Relaxed structures: R-3m Ti5Al2C3(0001) on Pmc21 AlGaN2(010) [wurtzite (10-10)]

2 cells of Ti5Al2C3(0001) on 1 of AlGaN2(010), with [1-210] along [100]; the film is strained by +2.6% and −4.0% in the plane and +0.6% along its normal. The learned potential PET-MAD placed the film on the substrate, for up to three pairs of terminations. DFT then relaxed up to 6 Å on each side of the interface, with the rest of the substrate held and the rest of the film rigid, and the same atoms of each slab alone.

The interface (12 Al, 6 C, 8 Ga, 16 N and 10 Ti atoms), relaxed in r2SCAN+rVV10:
52
Lattice="3.1415 0 0 0 5.0877 0 0 0 50.4" pbc="T T F"
N 0 1.965 7.328
Ga 3.141 0.17 7.542
Al 1.572 2.531 8.091
N 1.571 4.422 8.197
N 1.57 1.895 9.932
Al 1.571 0.012 10.016
N 3.141 4.499 10.842
Ga 3.141 2.53 10.86
Ga 0 0.002 12.7
N 0 1.963 12.729
Al 1.571 2.544 13.601
N 1.571 4.433 13.638
Al 1.571 0 15.403
N 1.571 1.889 15.366
Ga 0 2.546 16.304
N 0 4.507 16.275
Ga 0 0.002 18.135
N 0 1.963 18.164
Al 1.571 2.544 19.036
N 1.571 4.433 19.073
Al 1.571 0 20.838
N 1.571 1.889 20.801
Ga 0 2.546 21.739
N 0 4.507 21.71
Ga 3.141 0.005 23.572
N 3.141 1.963 23.587
Al 1.57 2.552 24.452
N 1.57 4.437 24.508
N 1.57 1.879 26.201
Al 1.57 5.083 26.289
Ga 3.141 2.514 27.173
N 3.141 4.541 27.18
Ti 3.14 4.244 29.197
Ti 1.569 1.695 29.313
C 1.569 3.395 30.305
C 3.14 0.851 30.352
Ti 1.569 0.009 31.625
Ti 3.14 2.559 31.639
C 1.569 1.709 32.928
C 3.14 4.255 32.918
Ti 3.14 0.88 34.01
Ti 1.569 3.424 34.01
Al 1.569 0.043 36.303
Al 3.14 2.586 36.303
Ti 0.003 0.874 38.561
Ti 1.574 3.417 38.561
C 1.575 1.713 39.711
C 0.004 4.257 39.711
Ti 1.574 0.004 40.872
Ti 0.004 2.548 40.872
Al 0.007 0.817 43.111
Al 1.578 3.361 43.111

The strained slab of R-3m Ti5Al2C3(0001) alone (4 Al, 6 C and 10 Ti atoms), relaxed in r2SCAN+rVV10:
20
Lattice="3.1415 0 0 0 5.0877 0 0 0 26.88" pbc="T T F"
Ti 1.567 1.725 6.532
Ti 3.138 4.269 6.532
C 3.138 0.898 7.57
C 1.567 3.442 7.57
Ti 1.567 0.053 8.898
Ti 3.138 2.597 8.899
C 1.567 1.751 10.185
C 3.138 4.295 10.185
Ti 3.137 0.92 11.27
Ti 1.567 3.464 11.27
Al 1.567 0.082 13.563
Al 3.138 2.626 13.563
Ti 0.001 0.913 15.822
Ti 1.571 3.457 15.822
C 1.573 1.752 16.972
C 0.002 4.296 16.972
Ti 1.572 0.044 18.132
Ti 0.001 2.588 18.132
Al 0.005 0.857 20.372
Al 1.576 3.4 20.372

The interface (12 Al, 6 C, 8 Ga, 16 N and 10 Ti atoms), relaxed in r2SCAN+rVV10:
52
Lattice="3.1415 0 0 0 5.0877 0 0 0 50.4" pbc="T T F"
N 0 1.965 7.31
Ga 3.141 0.17 7.524
Al 1.572 2.531 8.072
N 1.571 4.422 8.179
N 1.57 1.895 9.914
Al 1.571 0.012 9.998
Ga 3.141 2.53 10.842
N 3.141 4.499 10.824
Ga 0 0.002 12.681
N 0 1.963 12.711
Al 1.571 2.544 13.583
N 1.571 4.433 13.62
N 1.571 1.889 15.348
Al 1.571 0 15.385
Ga 0 2.546 16.286
N 0 4.507 16.257
Ga 0 0.002 18.117
N 0 1.963 18.146
Al 1.571 2.544 19.018
N 1.571 4.433 19.055
Al 1.571 0 20.82
N 1.571 1.889 20.783
Ga 0 2.546 21.721
N 0 4.507 21.692
Ga 3.14 0.004 23.555
N 3.14 1.963 23.57
Al 1.569 2.551 24.429
N 1.569 4.437 24.5
N 1.568 1.877 26.181
Al 1.568 5.075 26.285
Ga 3.139 2.516 27.161
N 3.139 4.495 27.171
Al 3.137 4.769 29.071
Al 1.565 1.99 29.357
Ti 1.565 0.284 31.402
Ti 3.135 2.853 31.478
C 3.135 1.134 32.53
C 1.564 3.683 32.554
Ti 1.564 1.975 33.826
Ti 3.135 4.529 33.827
C 1.564 0.283 35.125
C 3.135 2.827 35.125
Ti 3.134 1.115 36.215
Ti 1.563 3.659 36.215
Al 1.564 1.953 38.508
Al 3.134 4.497 38.508
Ti 3.137 1.125 40.773
Ti 1.566 3.669 40.773
C 1.565 0.289 41.926
C 3.136 2.833 41.926
Ti 1.564 1.994 43.081
Ti 3.135 4.538 43.081

The strained slab of R-3m Ti5Al2C3(0001) alone (4 Al, 6 C and 10 Ti atoms), relaxed in r2SCAN+rVV10:
20
Lattice="3.1415 0 0 0 5.0877 0 0 0 28" pbc="T T F"
Al 1.559 2.056 7.064
Al 3.13 4.6 7.064
Ti 1.559 0.316 9.301
Ti 3.129 2.859 9.301
C 3.129 1.152 10.402
C 1.558 3.696 10.402
Ti 1.558 1.995 11.688
Ti 3.129 4.539 11.688
C 1.558 0.299 12.986
C 3.129 2.843 12.986
Ti 3.128 1.131 14.075
Ti 1.557 3.675 14.075
Al 1.558 1.969 16.369
Al 3.128 4.513 16.369
Ti 3.131 1.141 18.634
Ti 1.56 3.685 18.634
C 1.56 0.305 19.786
C 3.13 2.848 19.786
Ti 1.558 2.01 20.942
Ti 3.129 4.554 20.942

The interface (12 Al, 6 C, 8 Ga, 16 N and 10 Ti atoms), relaxed in r2SCAN+rVV10:
52
Lattice="3.1415 0 0 0 5.0877 0 0 0 50.4" pbc="T T F"
N 0 1.965 7.317
Ga 3.141 0.17 7.531
Al 1.572 2.531 8.079
N 1.571 4.422 8.186
N 1.57 1.895 9.921
Al 1.571 0.012 10.005
Ga 3.141 2.53 10.849
N 3.141 4.499 10.831
Ga 0 0.002 12.688
N 0 1.963 12.718
Al 1.571 2.544 13.59
N 1.571 4.433 13.627
Al 1.571 0 15.392
N 1.571 1.889 15.355
Ga 0 2.546 16.293
N 0 4.507 16.264
Ga 0 0.002 18.124
N 0 1.963 18.153
Al 1.571 2.544 19.025
N 1.571 4.433 19.062
Al 1.571 0 20.827
N 1.571 1.889 20.79
Ga 0 2.546 21.728
N 0 4.507 21.699
Ga 3.14 0.005 23.562
N 3.14 1.964 23.578
Al 1.569 2.553 24.437
N 1.569 4.439 24.508
N 1.568 1.881 26.191
Al 1.568 5.079 26.292
Ga 3.139 2.522 27.169
N 3.139 4.498 27.176
Al 3.138 4.773 29.076
Al 1.566 1.992 29.369
Ti 1.565 0.275 31.388
Ti 3.136 2.864 31.475
C 3.136 1.138 32.587
C 1.565 3.687 32.624
Ti 1.565 1.963 33.746
Ti 3.136 4.53 33.757
Al 1.565 0.213 36.024
Al 3.135 2.757 36.024
Ti 1.565 1.921 38.319
Ti 3.135 4.465 38.319
C 3.136 1.091 39.402
C 1.566 3.634 39.402
Ti 1.565 0.249 40.692
Ti 3.136 2.793 40.692
C 1.564 1.956 42.014
C 3.135 4.5 42.014
Ti 3.134 1.128 43.08
Ti 1.563 3.672 43.08

The strained slab of R-3m Ti5Al2C3(0001) alone (4 Al, 6 C and 10 Ti atoms), relaxed in r2SCAN+rVV10:
20
Lattice="3.1415 0 0 0 5.0877 0 0 0 26.88" pbc="T T F"
Al 1.559 2.085 6.511
Al 3.13 4.628 6.511
Ti 1.558 0.347 8.73
Ti 3.129 2.891 8.73
C 3.129 1.189 9.902
C 1.558 3.733 9.902
Ti 1.558 2.027 11.048
Ti 3.128 4.571 11.048
Al 1.556 0.286 13.317
Al 3.127 2.83 13.317
Ti 1.556 1.994 15.611
Ti 3.127 4.538 15.611
C 3.128 1.163 16.694
C 1.557 3.707 16.694
Ti 1.557 0.321 17.985
Ti 3.128 2.865 17.985
C 1.555 2.029 19.306
C 3.126 4.572 19.306
Ti 3.125 1.201 20.372
Ti 1.554 3.745 20.372
